Relaxed structures: Fm-3m Pt(100) on Fm-3m TiN(100)

9 cells of Pt(100) on 8 of TiN(100), with [01-1] along [001]; the film is strained by +1.4% and +1.4% in the plane and −2.3% along its normal. The learned potential PET-MAD placed the film on the substrate, for up to three pairs of terminations. DFT then relaxed up to 6 Å on each side of the interface, with the rest of the substrate held and the rest of the film rigid, and the same atoms of each slab alone.

The interface (N48Pt54Ti48), relaxed in r2SCAN+rVV10:
150
Lattice="5.9858 5.9858 0 -5.9858 5.9858 0 0 0 35.84" pbc="T T F"
N -2.991 2.993 6.642
N 0.001 2.993 6.642
N -5.984 5.985 6.642
N -2.992 5.985 6.642
N 0.001 5.985 6.642
N 2.994 5.985 6.642
N -2.992 8.978 6.642
N 0.001 8.978 6.642
Ti -1.496 4.487 6.824
Ti 1.496 4.487 6.824
Ti -4.489 7.48 6.824
Ti -1.496 7.48 6.824
Ti 1.496 7.48 6.824
Ti 4.489 7.48 6.824
Ti -1.496 10.473 6.824
Ti 1.496 10.473 6.824
Ti -0.002 2.991 8.825
Ti 2.991 2.991 8.825
N -1.497 4.488 8.805
N 1.496 4.488 8.805
Ti -2.995 5.984 8.825
Ti -0.002 5.984 8.825
Ti 2.991 5.984 8.825
Ti 5.984 5.984 8.825
N -4.49 7.481 8.805
N -1.497 7.481 8.805
N 1.496 7.481 8.805
N 4.489 7.481 8.805
Ti -0.002 8.977 8.825
Ti 2.991 8.977 8.825
N -1.497 10.473 8.805
N 1.496 10.473 8.805
Ti 1.494 1.496 10.906
N -0.001 2.992 10.935
N 2.992 2.992 10.935
Ti -1.499 4.489 10.906
Ti 1.494 4.489 10.906
Ti 4.487 4.489 10.906
N -2.993 5.984 10.935
N -0.001 5.984 10.935
N 2.992 5.984 10.935
N 5.985 5.984 10.935
Ti -1.499 7.482 10.906
Ti 1.494 7.482 10.906
Ti 4.487 7.482 10.906
N -0.001 8.977 10.935
N 2.992 8.977 10.935
Ti 1.494 10.475 10.906
N 1.495 1.497 13.042
Ti -0.003 2.992 13.048
N -1.499 4.489 13.012
N 1.495 4.489 13.012
N 4.487 4.489 13.042
Ti -2.995 5.986 13.048
Ti -0.003 5.987 13.015
Ti 2.992 5.986 13.048
N -1.499 7.483 13.012
N 1.495 7.483 13.012
N 4.487 7.483 13.042
Ti -0.003 8.978 13.048
N 1.495 10.475 13.042
Ti 2.992 2.992 13.059
Ti 5.983 5.987 13.087
Ti 2.992 8.978 13.059
Ti 1.496 1.499 15.16
N -0.002 2.989 15.207
N 2.991 2.993 15.199
Ti -1.475 4.512 15.159
Ti 1.471 4.512 15.159
Ti 4.485 4.487 15.16
N -2.999 5.986 15.207
N -0.002 5.986 15.173
N 2.994 5.986 15.207
N 5.984 5.986 15.229
Ti -1.476 7.459 15.159
Ti 1.471 7.459 15.159
Ti 4.485 7.484 15.161
N -0.002 8.982 15.207
N 2.991 8.979 15.199
Ti 1.496 10.473 15.16
N -1.495 4.494 17.147
N 1.49 4.494 17.147
N -1.495 7.479 17.148
N 1.49 7.479 17.147
N 1.497 1.499 17.304
Ti 2.991 2.993 17.313
N 4.484 4.486 17.305
N 4.484 7.485 17.304
Ti 2.991 8.979 17.313
N 1.497 10.472 17.305
Ti 5.983 5.987 17.393
Ti -0.002 3.033 17.46
Ti -2.955 5.985 17.459
Ti 2.95 5.986 17.459
Ti -0.002 8.938 17.459
Ti -0.002 5.986 17.685
Pt -1.969 1.973 19.495
Pt 1.962 1.973 19.495
Pt -4.023 4.027 19.49
Pt 4.016 4.027 19.491
Pt -0.004 4.059 19.765
Pt -1.936 5.992 19.765
Pt 1.929 5.992 19.765
Pt -0.004 7.923 19.765
Pt -0.004 0.006 19.867
Pt -2.046 3.95 21.599
Pt 2.039 3.95 21.599
Pt -2.045 8.034 21.599
Pt 2.038 8.034 21.599
Pt -0.004 2.034 21.653
Pt -3.961 5.991 21.652
Pt -0.004 5.991 21.748
Pt 3.954 5.991 21.652
Pt -0.004 9.949 21.651
Pt -0.004 0.006 23.547
Pt -2.001 2.002 23.551
Pt 1.993 2.002 23.551
Pt -3.993 3.995 23.552
Pt -0.004 3.985 23.559
Pt 3.986 3.995 23.551
Pt -2.01 5.991 23.559
Pt 2.002 5.991 23.559
Pt -0.004 7.997 23.559
Pt -0.003 2.001 25.44
Pt -1.999 3.996 25.44
Pt 1.992 3.996 25.44
Pt -3.994 5.991 25.44
Pt -0.003 5.991 25.44
Pt 3.987 5.991 25.44
Pt -1.999 7.987 25.44
Pt 1.992 7.987 25.44
Pt -0.003 9.982 25.44
Pt -0.002 0.005 27.355
Pt -1.997 2 27.355
Pt 1.993 2 27.355
Pt -3.993 3.996 27.355
Pt -0.002 3.996 27.355
Pt 3.989 3.996 27.355
Pt -1.997 5.991 27.355
Pt 1.993 5.991 27.355
Pt -0.002 7.986 27.355
Pt -0.002 2.001 29.223
Pt -1.997 3.997 29.223
Pt 1.993 3.997 29.223
Pt -3.993 5.992 29.223
Pt -0.002 5.992 29.223
Pt 3.989 5.992 29.223
Pt -1.997 7.987 29.223
Pt 1.993 7.987 29.223
Pt -0.002 9.982 29.223

The strained slab of Fm-3m Pt(100) alone (Pt54), relaxed in r2SCAN+rVV10:
54
Lattice="5.9858 5.9858 0 -5.9858 5.9858 0 0 0 23.04" pbc="T T F"
Pt -0.002 0.008 6.796
Pt -1.999 2.005 6.796
Pt 1.991 2.003 6.796
Pt -3.994 4 6.796
Pt -0.004 3.999 6.796
Pt 3.988 3.998 6.795
Pt -1.999 5.994 6.796
Pt 1.991 5.995 6.795
Pt -0.004 7.989 6.796
Pt -0.004 2.004 8.676
Pt -1.999 3.999 8.677
Pt 1.992 3.999 8.675
Pt -3.994 5.994 8.677
Pt -0.004 5.994 8.676
Pt 3.987 5.994 8.675
Pt -1.999 7.989 8.677
Pt 1.992 7.99 8.676
Pt -0.003 9.985 8.676
Pt -0.004 0.008 10.58
Pt -1.999 2.003 10.58
Pt 1.991 2.004 10.58
Pt -3.995 3.998 10.581
Pt -0.004 3.998 10.58
Pt 3.986 3.999 10.58
Pt -1.999 5.994 10.581
Pt 1.991 5.994 10.58
Pt -0.004 7.989 10.58
Pt -0.004 2.003 12.477
Pt -1.999 3.998 12.477
Pt 1.991 3.998 12.477
Pt -3.995 5.994 12.477
Pt -0.004 5.994 12.477
Pt 3.986 5.994 12.477
Pt -2 7.989 12.477
Pt 1.991 7.989 12.477
Pt -0.004 9.984 12.477
Pt -0.003 0.008 14.392
Pt -1.998 2.003 14.392
Pt 1.992 2.003 14.392
Pt -3.993 3.998 14.392
Pt -0.003 3.998 14.392
Pt 3.988 3.998 14.392
Pt -1.998 5.993 14.392
Pt 1.992 5.993 14.392
Pt -0.003 7.989 14.392
Pt -0.003 2.004 16.26
Pt -1.998 3.999 16.26
Pt 1.992 3.999 16.26
Pt -3.993 5.994 16.26
Pt -0.003 5.994 16.26
Pt 3.988 5.994 16.26
Pt -1.998 7.989 16.26
Pt 1.992 7.989 16.26
Pt -0.003 9.985 16.26
